Relaxed structures from a DFT study of these cases:
- an O vacancy with added H near the interface of amorphous Al2O3 on amorphous SiO2
- an O vacancy near the interface of amorphous Al2O3 on amorphous SiO2

They can include metastable forms and reference structures, such as a clean host or a free molecule. Learned potentials proposed many of the starting structures, and made any amorphous part.

A periodic cell (Al52HO147Si35, charge +1), relaxed in r2SCAN:
235
Lattice="11 0 0 0 11 0 0 0 24.3453" pbc="T T T"
Al 2.398 8.371 0.04
Al 5.355 0.99 0.132
Al 2.511 2.905 0.142
O 2.884 6.326 0.194
Si 7.138 7.405 0.24
O 1.066 1.94 0.379
Si 8.918 5.144 0.414
O 4.204 8.678 0.358
O 4.082 2.156 0.522
Al 6.021 4.803 0.581
O 2.388 10.266 0.597
Al 0.893 0.198 0.746
Al 10.535 2.802 0.835
O 9.453 1.533 1.155
O 7.673 4.337 1.154
O 6.082 6.532 1.177
Al 9.864 7.746 1.222
O 8.104 8.296 1.243
Al 3.845 9.992 1.599
O 5.141 0.178 1.742
O 9.555 6.024 1.663
O 1.872 7.967 1.696
O 2.646 3.717 1.772
Al 2.395 6.284 1.93
O 5.454 4.104 2.083
Al 4.18 2.953 2.183
O 10.932 3.544 2.395
Al 8.514 1.256 2.535
O 0.635 10.847 2.501
O 10.526 8.521 2.593
Al 7.422 9.089 2.809
O 7.502 10.831 2.77
Al 5.447 6.764 2.906
Al 1.27 9.171 2.862
Al 7.144 4.098 2.998
Al 10.332 5.136 3.009
O 1.206 5.535 2.999
O 5.818 8.452 2.964
O 7.101 2.261 3.112
Al 1.525 3.675 3.204
O 3.703 6.422 3.176
O 3.077 9.851 3.176
Al 5.936 0.853 3.252
O 4.424 1.987 3.634
O 8.777 4.335 3.73
Al 0.329 0.855 3.906
O 9.62 1.361 3.928
O 1.655 1.989 3.915
O 6.386 5.608 3.936
O 8.402 8.415 4.089
O 10.141 6.279 4.326
Al 10.199 8.005 4.319
O 2.781 4.058 4.44
O 0.975 8.552 4.517
Al 3.872 10.281 4.671
O 5.556 10.832 4.686
Al 3.023 5.753 4.76
Al 3.17 2.335 4.989
Al 9.39 2.446 5.308
O 10.87 3.374 5.388
Al 9.117 5.223 5.362
O 0.253 10.884 5.458
O 3.015 0.531 5.605
O 3.552 8.817 5.632
O 4.393 5.719 5.825
Al 6.208 5.95 5.757
Al 7.861 8.231 5.776
O 7.989 6.418 6.024
Al 1.869 8.332 5.971
O 8.384 3.677 6.098
O 1.987 6.592 6.125
O 6.09 7.748 6.139
O 7.959 10.045 6.125
Al 6.492 0.046 6.231
O 9.834 8.376 6.211
Al 9.684 10.415 6.409
Al 1.611 0.148 6.571
O 9.476 1.254 6.63
O 6.543 1.678 6.647
O 3.52 2.965 6.697
O 10.296 5.531 6.739
Al 4.732 8.537 6.891
Al 10.979 3.98 6.997
O 6.092 4.612 7.036
Al 7.103 3.186 7.161
Al 4.33 4.561 7.268
O 5.605 10.006 7.285
O 1.688 9.522 7.374
Al 9.832 6.971 7.628
O 1.248 1.464 7.675
O 1.535 4.248 7.697
Al 1.839 5.964 7.837
Al 10.462 1.392 8.137
Al 2.511 2.821 8.245
O 10.089 10.561 8.197
O 10.122 3.13 8.356
O 3.532 5.877 8.355
O 0.477 6.996 8.471
O 4.014 8.73 8.536
O 8.834 8.179 8.633
O 8.72 5.738 8.749
O 7.365 3.314 8.969
O 4.241 3.617 8.986
Al 2.464 9.374 9.02
Al 5.7 9.6 9.018
Al 8.974 4.087 9.326
Al 8.934 9.788 9.314
Al 7.766 7.034 9.437
O 7.303 10.396 9.387
O 6.232 7.923 9.647
O 5.028 0.092 9.757
Al 5.824 3.659 9.834
H 0.186 10.991 9.751
O 1.911 2.72 9.941
O 2.42 10.837 10.007
Al 3.701 5.331 10.146
O 10.954 0.849 10.152
O 1.727 5.459 10.199
Al 0.674 6.897 10.252
O 1.896 8.225 10.317
O 5.598 5.286 10.418
Al 6.629 0.675 10.54
Al 1.724 1.261 10.894
O 9.799 4.15 10.867
O 8.291 1.221 10.963
O 5.912 2.406 11.106
O 3.994 6.869 11.141
Si 9.509 0.198 11.216
O 7.781 6.714 11.158
Al 5.855 6.957 11.241
O 10.297 7.351 11.172
Al 4.063 10.781 11.188
Al 1.478 3.959 11.273
Si 2.91 7.965 11.65
O 3.29 4.136 11.688
O 3.653 9.305 11.963
O 5.811 10.919 11.981
O 3.14 0.987 12.105
O 0.901 2.293 12.172
O 7.586 3.999 12.209
Si 9.057 7.055 12.157
Si 9.18 4.257 12.368
Si 6.431 2.982 12.603
O 0.867 4.892 12.637
O 10.176 0.474 12.665
O 1.924 7.33 12.737
O 6.029 7.787 12.788
O 9.297 5.723 13.031
O 8.595 8.267 13.117
Si 10.734 1.897 13.276
O 9.682 3.091 13.335
O 5.296 3.882 13.32
Si 3.687 4.033 13.285
Si 6.112 0.263 13.542
O 6.865 1.714 13.513
Si 1.597 5.953 13.581
Si 3.258 1.113 13.758
Si 7.099 8.422 13.808
O 3.101 2.699 14.022
O 3.051 5.319 14.039
O 6.936 10.033 14.129
O 4.676 0.517 14.237
O 2.141 0.204 14.461
O 0.091 1.642 14.813
O 0.64 6.402 14.771
O 7.071 7.722 15.257
Si 1.042 0.598 15.599
O 0.26 10.323 16.146
Si 10.96 6.509 16.221
O 9.786 5.412 16.449
O 10.307 7.975 16.448
O 1.784 1.331 16.799
Si 6.871 7.833 16.859
O 5.392 7.287 17.219
O 1.136 6.282 17.288
Si 10.676 9.315 17.273
O 7.092 9.41 17.305
O 8.144 1.18 17.611
O 7.792 6.715 17.575
O 1.71 3.746 17.665
Si 8.833 5.502 17.771
O 3.201 8.32 17.916
O 8.181 4.003 17.97
Si 1.853 2.22 18.128
O 9.444 9.98 18.052
Si 7.958 10.582 18.086
Si 1.865 5.236 18.26
O 3.422 5.686 18.269
Si 4.219 7.109 18.285
O 0.704 8.951 18.447
Si 7.999 2.509 18.606
O 3.29 1.982 18.838
O 9.755 6.046 18.995
Si 2.199 8.976 18.994
O 0.733 1.719 19.21
O 6.513 2.273 19.245
O 2.604 10.498 19.248
O 7.279 10.753 19.561
O 1.124 5.218 19.71
O 4.729 7.262 19.834
Si 3.321 0.768 19.915
O 9.046 2.412 19.866
O 4.822 0.384 20.228
Si 6.326 0.934 20.163
Si 10.681 5.717 20.285
O 2.341 8.093 20.346
Si 0.79 1.374 20.814
O 9.739 4.682 21.086
Si 3.677 7.506 21.052
O 2.378 1.209 21.184
Si 9.577 3.114 21.242
O 10.97 0.071 21.28
O 0 6.821 21.385
O 0.064 2.572 21.613
O 6.622 1.316 21.676
O 3.39 6.179 21.915
O 4.308 8.614 22.046
O 9.909 8.947 22.15
O 8.552 2.832 22.458
Si 10.107 10.491 22.541
Si 0.017 7.851 22.612
O 8.681 0.217 22.736
Si 7.715 1.5 22.834
O 1.525 8.346 22.922
O 2.499 4.055 23.244
Si 3.441 5.349 23.295
Si 5.058 9.135 23.343
O 5.115 10.707 23.379
O 6.478 8.359 23.505
O 4.969 4.892 23.609
O 8.011 6.213 23.882
O 10.84 10.5 23.966
O 10.507 7.319 24.057
O 6.886 1.717 24.205
O 10.031 4.172 24.217

A periodic cell (Al52HO147Si35, charge +3), relaxed in r2SCAN:
235
Lattice="11 0 0 0 11 0 0 0 24.3453" pbc="T T T"
Al 2.27 8.346 0.014
O 10.631 9.941 0.029
Al 5.526 1.082 0.144
Al 2.666 2.905 0.107
Si 7.101 7.632 0.211
O 1.17 1.984 0.29
Si 9.165 5.529 0.282
O 2.878 6.42 0.263
O 4.029 8.773 0.295
O 4.244 2.211 0.548
Al 6.317 5.104 0.575
Al 10.703 3.005 0.697
O 2.131 10.316 0.707
Al 0.532 0.34 0.853
Al 10.034 8.136 0.917
O 9.873 1.472 1.033
O 8.195 8.524 0.993
O 7.95 4.622 1.252
O 6.124 6.854 1.312
Al 3.83 10.322 1.292
O 9.79 6.321 1.608
O 1.574 8.007 1.643
O 5.321 0.206 1.71
O 2.793 3.795 1.694
O 5.676 4.213 1.992
Al 2.51 6.493 2.006
Al 4.359 3.115 2.177
O 0.097 3.828 2.237
Al 8.685 1.342 2.324
O 10.015 8.782 2.553
O 0.652 10.983 2.616
Al 1.607 9.483 2.685
O 7.731 10.908 2.669
Al 8.225 9.222 2.78
Al 7.293 4.173 2.931
Al 10.436 5.363 2.95
O 7.292 2.325 3.044
O 3.328 9.974 2.99
Al 1.698 3.822 3.084
Al 5.731 6.884 3.07
Al 6.096 0.875 3.217
O 1.403 5.697 3.177
O 3.888 6.703 3.193
O 4.571 2.044 3.586
O 6.858 8.241 3.556
O 9.786 1.679 3.653
O 8.995 4.333 3.798
O 1.677 2.227 3.929
Al 0.386 1.077 3.96
O 6.487 5.537 4.013
O 10.013 6.516 4.229
O 1.105 8.729 4.203
O 3.035 4.152 4.261
Al 10.389 8.219 4.265
O 8.903 9.272 4.596
Al 3.911 10.378 4.614
Al 3.032 5.869 4.686
O 5.676 10.823 4.658
Al 3.25 2.458 4.947
Al 9.147 2.681 4.978
Al 8.946 5.469 5.298
Al 7.376 8.372 5.361
O 0.235 0.12 5.5
O 3.032 0.646 5.498
O 3.348 8.973 5.55
O 4.333 5.686 5.823
Al 6.108 5.981 5.815
O 10.697 2.915 5.881
O 7.875 6.721 5.908
Al 1.565 8.456 5.908
Al 9.504 10.443 5.927
O 8.899 1.164 6.004
O 8.206 3.841 6.009
O 1.956 6.691 6.026
O 5.77 7.783 5.978
O 10.652 8.398 6.174
Al 6.38 0.131 6.33
Al 1.695 0.227 6.586
O 7.782 9.85 6.584
O 6.268 1.779 6.673
O 3.377 3.08 6.683
O 10.145 5.614 6.651
Al 4.477 8.596 6.825
Al 6.99 3.245 7.137
O 6.052 4.729 7.133
Al 10.32 1.545 7.195
Al 10.717 4.077 7.179
Al 4.282 4.567 7.285
O 5.384 10.05 7.251
Al 10.15 7.215 7.413
O 1.694 9.643 7.391
O 1.192 1.517 7.634
Al 1.877 5.996 7.7
O 1.331 4.324 7.761
O 9.882 10.822 7.848
Al 2.337 2.869 8.251
O 9.864 2.943 8.301
O 3.502 5.872 8.319
Al 8.507 9.793 8.285
O 0.592 6.997 8.435
O 8.911 8.065 8.389
O 3.91 8.663 8.527
O 7.153 3.192 8.949
O 4.106 3.608 9.012
O 8.749 5.449 9.017
Al 2.389 9.395 9.034
Al 5.584 9.448 8.969
Al 7.858 6.928 9.304
O 7.234 10.195 9.346
Al 8.764 3.78 9.404
O 6.235 7.758 9.424
H 10.64 0.379 9.511
O 4.987 10.971 9.751
Al 5.671 3.562 9.887
O 1.797 2.679 9.995
O 2.403 10.834 10.039
Al 3.685 5.351 10.121
Al 0.724 6.883 10.231
O 1.765 5.432 10.255
O 1.891 8.23 10.337
O 10.822 0.809 10.375
O 5.56 5.209 10.444
Al 6.573 0.51 10.48
O 8.191 1.178 10.491
Al 1.646 1.182 10.939
O 10.301 7.403 11.041
O 9.566 3.287 11.066
O 7.771 6.797 11.054
O 4.01 6.892 11.071
Al 5.881 6.915 11.137
Si 9.537 1.52 11.182
O 5.882 2.367 11.19
Al 4.013 10.744 11.202
Al 1.599 3.922 11.308
Si 2.915 7.943 11.653
O 3.337 4.066 11.758
Si 9.063 7.088 12.013
O 3.626 9.285 12.02
O 5.815 10.843 11.965
O 3.111 0.957 12.13
O 0.864 2.191 12.311
O 7.578 3.905 12.483
Si 9.151 4.138 12.593
O 0.859 4.82 12.599
O 9.674 1.039 12.697
Si 6.36 2.889 12.707
O 9.387 5.681 12.726
O 1.934 7.248 12.71
O 6.031 7.715 12.71
O 8.605 8.173 13.106
Si 3.657 3.962 13.376
Si 6.104 0.152 13.54
O 6.869 1.597 13.534
Si 10.733 1.995 13.517
O 5.26 3.785 13.464
Si 1.562 5.895 13.562
O 9.901 3.355 13.749
Si 3.243 1.045 13.785
Si 7.088 8.315 13.764
O 3.05 2.622 14.091
O 2.982 5.245 14.094
O 6.906 9.912 14.125
O 4.672 0.447 14.222
O 2.154 0.117 14.505
O 0.536 6.352 14.691
O 0.05 1.433 14.959
O 7.041 7.58 15.199
Si 1.063 0.387 15.673
O 0.327 10.041 16.096
Si 10.912 6.32 16.171
O 9.711 5.234 16.325
O 10.28 7.762 16.548
Si 6.839 7.684 16.801
O 1.726 1.061 16.952
O 1.135 5.982 17.153
O 5.341 7.21 17.179
Si 10.683 9.139 17.276
O 7.101 9.245 17.275
O 7.718 6.517 17.5
O 8.06 1.027 17.6
Si 8.758 5.301 17.649
O 1.75 3.502 17.77
O 8.101 3.813 17.895
O 3.142 8.216 17.934
O 9.461 9.889 17.983
Si 7.952 10.418 18.049
Si 1.9 5.048 18.207
O 3.433 5.572 18.235
Si 1.888 1.98 18.253
Si 4.191 7.017 18.262
O 0.679 8.868 18.508
Si 8.011 2.347 18.601
O 3.367 1.769 18.881
O 9.724 5.796 18.855
Si 2.173 8.864 19.047
O 0.841 1.461 19.419
O 6.63 2.102 19.447
O 2.642 10.336 19.45
O 7.344 10.541 19.563
O 1.159 5.141 19.654
O 9.19 2.305 19.752
O 4.719 7.211 19.814
Si 3.419 0.62 20.02
Si 10.677 5.578 20.126
Si 6.435 0.699 20.249
O 4.915 0.212 20.323
O 2.294 7.941 20.377
Si 0.958 1.216 21.041
Si 3.699 7.504 21.037
O 9.864 4.553 21.052
O 10.863 6.827 21.104
Si 9.647 2.99 21.156
O 2.569 1.169 21.324
O 0.059 2.386 21.694
O 6.774 0.88 21.813
O 0.39 10.896 21.828
O 3.494 6.273 22.034
O 4.222 8.761 21.952
O 9.816 8.878 22.145
O 8.515 2.782 22.298
Si 10.848 7.652 22.44
Si 7.875 1.419 22.841
Si 10.219 10.289 22.767
O 8.998 0.285 22.915
O 1.279 8.158 22.986
O 2.65 4.116 23.267
Si 4.908 9.244 23.291
Si 3.548 5.434 23.399
O 6.35 8.536 23.484
O 4.817 10.821 23.552
O 5.078 5.086 23.756
O 10.148 7.002 23.806
O 7.762 6.261 23.913
O 10.045 4.304 24.101
O 7.127 1.645 24.264

A periodic cell (Al52HO147Si35, charge +3), relaxed in r2SCAN:
235
Lattice="11 0 0 0 11 0 0 0 24.3453" pbc="T T T"
O 10.627 9.981 0.016
Al 5.497 1.094 0.125
Al 2.622 2.909 0.143
O 2.875 6.416 0.246
Si 7.124 7.635 0.211
O 1.127 1.982 0.298
Si 9.139 5.496 0.304
O 4.027 8.771 0.281
O 4.193 2.187 0.559
Al 6.292 5.094 0.561
O 2.13 10.309 0.695
Al 10.675 2.999 0.761
Al 0.522 0.334 0.854
Al 10.049 8.075 0.95
O 8.218 8.511 1.011
O 9.858 1.483 1.161
O 7.917 4.609 1.213
O 6.125 6.853 1.288
Al 3.825 10.322 1.28
O 9.78 6.291 1.627
O 1.545 7.99 1.609
O 5.326 0.196 1.687
O 2.757 3.778 1.735
O 5.651 4.201 1.964
Al 2.5 6.479 1.99
Al 4.341 3.105 2.175
O 0.076 3.804 2.303
Al 8.697 1.347 2.465
O 10.035 8.752 2.567
O 0.632 10.94 2.596
Al 1.602 9.452 2.668
O 7.737 10.896 2.708
Al 8.251 9.216 2.802
Al 7.28 4.174 2.927
O 7.263 2.32 2.993
Al 10.376 5.325 2.998
Al 5.716 6.89 3.039
O 3.318 9.975 2.98
Al 6.104 0.871 3.19
Al 1.67 3.806 3.162
O 1.456 5.689 3.205
O 3.879 6.726 3.166
O 4.587 2.038 3.582
O 6.872 8.227 3.557
O 8.895 4.459 3.74
Al 0.427 1.013 3.949
O 9.748 1.559 3.875
O 1.734 2.144 3.899
O 6.395 5.529 3.975
O 1.15 8.659 4.179
O 3.027 4.133 4.316
O 10.147 6.487 4.314
Al 10.422 8.202 4.272
O 8.949 9.254 4.626
Al 3.925 10.373 4.593
O 5.679 10.798 4.63
Al 3.001 5.879 4.653
Al 3.292 2.443 4.934
Al 9.431 2.589 5.282
Al 9.075 5.401 5.341
Al 7.452 8.334 5.337
O 0.417 10.979 5.415
O 3.13 0.663 5.531
O 10.907 3.487 5.496
O 3.401 8.974 5.554
Al 6.138 5.984 5.747
O 4.337 5.745 5.791
O 7.907 6.649 5.816
Al 1.606 8.495 5.89
O 8.359 3.782 6.074
O 1.967 6.729 6.051
O 5.859 7.793 6.056
Al 9.747 10.429 6.084
O 10.682 8.469 6.202
Al 6.395 0.071 6.277
O 9.475 1.246 6.472
Al 1.752 0.273 6.557
O 6.512 1.718 6.562
O 7.84 9.924 6.566
O 3.462 3.064 6.701
O 10.141 5.655 6.816
Al 4.52 8.591 6.84
O 6.08 4.683 7.04
Al 7.059 3.229 7.097
Al 10.858 4.092 7.106
Al 4.312 4.609 7.213
O 5.415 10.066 7.28
Al 10.19 7.273 7.433
O 1.745 9.69 7.37
O 1.272 1.53 7.685
Al 1.921 6.064 7.722
O 1.444 4.367 7.783
O 9.963 10.511 8.015
Al 10.469 1.284 8.092
Al 2.435 2.913 8.259
O 3.588 5.946 8.277
Al 8.445 9.695 8.261
O 10.028 3.052 8.352
O 8.838 7.994 8.36
O 0.641 7.104 8.453
O 3.929 8.708 8.553
O 7.196 3.184 8.921
O 4.153 3.676 9.031
Al 2.385 9.429 9.004
Al 5.572 9.528 8.997
O 8.683 5.462 9.117
Al 7.822 6.924 9.35
Al 8.818 3.812 9.387
O 7.263 10.317 9.367
O 6.259 7.873 9.494
H 8.53 0.519 9.744
O 4.977 0.054 9.774
Al 5.743 3.646 9.868
O 10.773 1.028 10.017
O 1.816 2.752 10.032
Al 3.798 5.484 10.049
O 2.397 10.874 10.003
O 1.848 5.589 10.187
Al 0.733 6.998 10.233
O 8.323 1.229 10.371
O 5.637 5.309 10.403
O 1.904 8.322 10.357
Al 6.518 0.636 10.533
Al 1.52 1.184 10.825
O 9.531 3.34 11.098
O 7.776 6.856 11.114
O 4.048 6.983 11.073
O 10.311 7.438 11.084
Si 9.809 1.607 11.201
O 6.002 2.435 11.194
Al 1.732 4.119 11.154
Al 5.909 7.019 11.176
Al 3.931 10.809 11.19
O 3.418 4.188 11.706
Si 2.916 8 11.661
O 5.782 10.928 11.989
O 2.994 1.034 12.079
Si 9.078 7.109 12.063
O 3.588 9.358 12.061
O 0.409 1.797 12.224
O 0.903 4.726 12.542
O 9.256 0.997 12.621
O 7.586 3.961 12.609
Si 9.172 4.141 12.634
O 1.901 7.223 12.643
O 6.016 7.805 12.739
Si 6.37 2.945 12.774
O 9.436 5.687 12.752
O 8.609 8.199 13.156
Si 3.641 4.024 13.337
O 5.231 3.828 13.475
Si 1.532 5.874 13.514
Si 6.023 0.197 13.58
O 6.773 1.647 13.633
Si 10.374 1.738 13.576
Si 3.137 1.108 13.731
O 9.877 3.261 13.772
Si 7.084 8.371 13.796
O 2.956 2.695 13.992
O 2.964 5.294 14.071
O 4.55 0.481 14.189
O 6.849 9.966 14.159
O 2.014 0.219 14.433
O 0.474 6.306 14.619
O 10.692 1.069 14.958
O 7.029 7.599 15.203
Si 0.963 0.316 15.66
Si 10.891 6.285 16.126
O 0.531 9.879 16.169
O 9.688 5.207 16.297
O 10.253 7.721 16.517
O 1.547 1.19 16.841
Si 6.83 7.692 16.805
O 1.144 5.961 17.069
O 5.326 7.238 17.174
Si 10.704 9.057 17.295
O 7.116 9.251 17.255
O 7.704 6.515 17.486
O 8.07 1.036 17.552
Si 8.743 5.297 17.631
O 1.683 3.523 17.808
O 8.069 3.818 17.857
O 3.084 8.16 17.927
O 9.493 9.917 17.888
Si 7.978 10.43 18.006
Si 1.805 1.982 18.211
Si 1.887 5.073 18.183
O 3.436 5.546 18.186
Si 4.174 6.999 18.25
Si 8.002 2.351 18.564
O 0.61 8.73 18.58
O 3.305 1.714 18.763
O 9.717 5.795 18.826
Si 2.132 8.809 19.056
O 0.788 1.416 19.371
O 6.617 2.091 19.392
O 2.592 10.307 19.359
O 7.368 10.544 19.515
O 1.165 5.256 19.625
O 9.188 2.33 19.698
O 4.705 7.184 19.796
Si 3.386 0.586 19.924
Si 10.668 5.622 20.112
O 4.896 0.195 20.209
Si 6.421 0.683 20.188
O 2.304 7.944 20.407
Si 0.931 1.188 20.997
O 9.895 4.559 21.023
Si 3.711 7.486 21.041
Si 9.646 2.998 21.113
O 10.81 6.869 21.098
O 2.55 1.136 21.234
O 0.053 2.377 21.642
O 6.765 0.85 21.746
O 0.353 10.882 21.79
O 4.268 8.732 21.942
O 3.481 6.246 22.017
O 8.485 2.796 22.22
O 9.773 8.89 22.181
Si 10.83 7.674 22.452
Si 7.837 1.441 22.784
Si 10.191 10.311 22.772
O 8.991 0.338 22.919
O 1.275 8.184 22.959
O 2.635 4.102 23.284
Si 4.923 9.242 23.291
Si 3.537 5.42 23.393
O 6.374 8.562 23.5
O 4.809 10.822 23.525
O 5.073 5.08 23.724
O 10.188 6.995 23.824
O 7.788 6.277 23.897
O 10.04 4.281 24.127
O 7.061 1.704 24.173
Al 2.261 8.354 24.34

A periodic cell (Al52HO147Si35, net moment 1 μB), relaxed in r2SCAN:
235
Lattice="11 0 0 0 11 0 0 0 24.3453" pbc="T T T"
Al 2.414 8.343 0.075
Al 5.329 0.97 0.185
Al 2.532 2.943 0.187
O 2.879 6.31 0.209
Si 7.143 7.382 0.253
O 1.113 1.948 0.407
Si 8.945 5.128 0.42
O 4.234 8.606 0.369
O 4.068 2.148 0.591
Al 6.042 4.771 0.586
O 2.478 10.216 0.607
Al 1.008 0.184 0.715
Al 10.565 2.804 0.826
O 9.427 1.572 1.087
O 7.7 4.323 1.159
O 6.088 6.5 1.178
Al 9.843 7.735 1.274
O 8.08 8.266 1.285
O 9.592 5.997 1.667
O 1.839 7.927 1.719
Al 3.92 9.886 1.67
O 5.154 0.148 1.78
O 2.671 3.814 1.788
Al 2.396 6.236 1.954
O 5.488 4.069 2.084
Al 4.173 2.975 2.244
O 10.988 3.589 2.356
O 0.688 10.829 2.443
Al 8.556 1.234 2.498
O 10.462 8.556 2.628
Al 7.368 9.087 2.839
O 7.528 10.821 2.75
Al 5.441 6.759 2.895
O 5.727 8.481 2.873
Al 1.234 9.142 2.889
Al 7.166 4.075 3.002
O 7.154 2.24 3.126
Al 10.359 5.144 3.051
O 1.24 5.55 3.128
O 3.711 6.412 3.176
O 3.08 9.813 3.213
Al 5.976 0.844 3.271
Al 1.537 3.687 3.263
O 4.502 1.985 3.663
O 8.818 4.255 3.74
Al 0.434 0.867 3.835
O 9.737 1.419 3.813
O 1.766 1.987 3.842
O 6.386 5.6 3.916
O 8.23 8.403 4.177
O 10.039 6.336 4.285
O 2.865 4.039 4.433
Al 10.1 8.102 4.39
O 0.93 8.543 4.538
Al 3.908 10.227 4.699
O 5.62 10.769 4.688
Al 2.986 5.755 4.758
Al 3.24 2.317 5
Al 9.436 2.581 5.12
O 10.944 3.502 5.242
O 0.49 0.021 5.394
Al 9.114 5.25 5.371
O 3.147 0.532 5.636
O 3.523 8.761 5.634
O 4.362 5.735 5.833
Al 6.172 5.91 5.755
Al 7.864 8.13 5.888
O 7.91 6.321 6.04
Al 1.822 8.32 5.981
Al 9.771 10.656 6.038
O 8.4 3.68 6.067
O 1.955 6.577 6.133
O 6.065 7.706 6.22
O 9.753 8.134 6.239
Al 6.423 10.996 6.296
O 9.584 1.403 6.472
O 7.921 9.958 6.535
Al 1.728 0.166 6.601
O 6.578 1.62 6.695
O 3.53 2.953 6.702
O 10.283 5.48 6.746
Al 10.984 3.926 6.941
Al 4.654 8.444 6.929
O 6.057 4.535 6.985
Al 7.138 3.158 7.136
Al 4.308 4.545 7.263
O 5.446 9.978 7.282
O 1.681 9.518 7.366
Al 9.82 6.911 7.645
O 1.306 1.467 7.686
O 1.532 4.224 7.664
Al 1.813 5.938 7.839
O 10.056 10.589 7.936
Al 10.51 1.34 8.177
Al 2.511 2.813 8.254
O 10.13 3.113 8.317
Al 8.534 9.845 8.294
O 3.513 5.864 8.351
O 0.463 6.973 8.482
O 8.739 8.145 8.534
O 3.932 8.675 8.58
O 8.738 5.742 8.8
O 7.371 3.332 8.944
O 4.226 3.615 8.99
Al 2.364 9.34 9.037
Al 5.582 9.567 9.028
Al 9.001 4.065 9.306
O 7.228 10.388 9.277
Al 7.757 7.054 9.462
O 4.965 0.086 9.734
O 6.191 7.919 9.664
Al 5.828 3.657 9.811
O 1.894 2.709 9.935
O 2.368 10.812 9.996
O 10.795 0.958 10.054
Al 3.681 5.307 10.144
O 1.708 5.429 10.194
Al 0.64 6.86 10.259
O 5.58 5.275 10.416
O 1.845 8.193 10.354
Al 6.585 0.637 10.486
Al 1.524 1.21 10.777
O 8.239 1.169 10.822
H 9.468 9.924 10.764
O 9.787 4.131 10.871
Si 9.599 0.366 11.049
O 5.892 2.39 11.072
O 3.963 6.843 11.15
Al 3.96 10.793 11.143
O 7.746 6.711 11.174
Al 5.822 6.943 11.242
O 10.273 7.311 11.189
Al 1.47 3.925 11.276
O 3.279 4.122 11.687
Si 2.888 7.95 11.658
O 3.641 9.294 11.931
O 5.78 10.889 11.934
O 3.047 0.969 12.079
O 0.872 2.303 12.153
O 7.564 3.971 12.191
Si 9.027 7.042 12.165
Si 9.153 4.248 12.361
O 10.126 0.53 12.578
Si 6.41 2.948 12.569
O 0.867 4.896 12.632
O 1.94 7.335 12.793
O 5.991 7.748 12.806
O 9.258 5.707 13.041
O 8.565 8.246 13.135
Si 10.703 1.904 13.245
O 5.28 3.834 13.316
Si 3.671 4.003 13.279
O 9.664 3.109 13.356
Si 6.078 0.235 13.488
O 6.856 1.675 13.467
Si 1.602 5.938 13.59
Si 3.214 1.093 13.711
Si 7.065 8.403 13.806
O 3.066 2.676 14.012
O 3.049 5.288 14.05
O 6.88 10.009 14.119
O 4.645 0.511 14.181
O 2.129 0.182 14.47
O 0.052 1.603 14.781
O 0.642 6.366 14.794
O 7.049 7.714 15.267
Si 1.021 0.595 15.581
Si 10.955 6.506 16.232
O 0.259 10.322 16.169
O 9.782 5.412 16.483
O 10.3 7.974 16.453
O 1.744 1.363 16.776
Si 6.854 7.834 16.862
O 5.377 7.288 17.235
O 1.122 6.305 17.318
Si 10.665 9.313 17.282
O 7.074 9.412 17.307
O 8.13 1.185 17.628
O 7.777 6.72 17.589
O 1.702 3.772 17.665
Si 8.822 5.513 17.796
O 3.185 8.324 17.93
O 8.168 4.012 17.999
Si 1.834 2.239 18.107
O 9.426 9.977 18.055
Si 7.941 10.582 18.089
Si 1.847 5.252 18.282
O 3.406 5.696 18.302
Si 4.206 7.118 18.303
O 0.682 8.947 18.468
Si 7.987 2.512 18.625
O 3.271 1.983 18.814
O 9.733 6.066 19.025
Si 2.18 8.979 19.008
O 0.711 1.759 19.194
O 2.585 10.505 19.244
O 6.503 2.275 19.268
O 7.253 10.745 19.559
O 1.099 5.222 19.73
O 4.723 7.277 19.847
Si 3.298 0.78 19.903
O 9.033 2.412 19.883
O 4.798 0.404 20.233
Si 6.312 0.928 20.177
Si 10.659 5.725 20.315
O 2.336 8.105 20.365
Si 0.764 1.401 20.792
O 9.707 4.686 21.099
Si 3.675 7.519 21.072
O 10.924 0.097 21.212
O 2.351 1.227 21.165
Si 9.552 3.118 21.263
O 10.984 6.813 21.429
O 0.046 2.585 21.62
O 6.626 1.278 21.691
O 3.404 6.186 21.93
O 4.319 8.627 22.053
O 9.94 8.973 22.149
O 8.521 2.831 22.469
Si 10.129 10.523 22.522
Si 0.021 7.865 22.644
O 8.694 0.22 22.77
Si 7.704 1.487 22.863
O 1.541 8.317 22.951
O 2.521 4.047 23.245
Si 3.454 5.348 23.309
Si 5.071 9.112 23.367
O 5.13 10.684 23.422
O 6.496 8.334 23.504
O 4.982 4.885 23.617
O 8.032 6.2 23.895
O 10.946 10.578 23.891
O 10.482 7.375 24.088
O 6.849 1.716 24.214
O 10.055 4.17 24.192
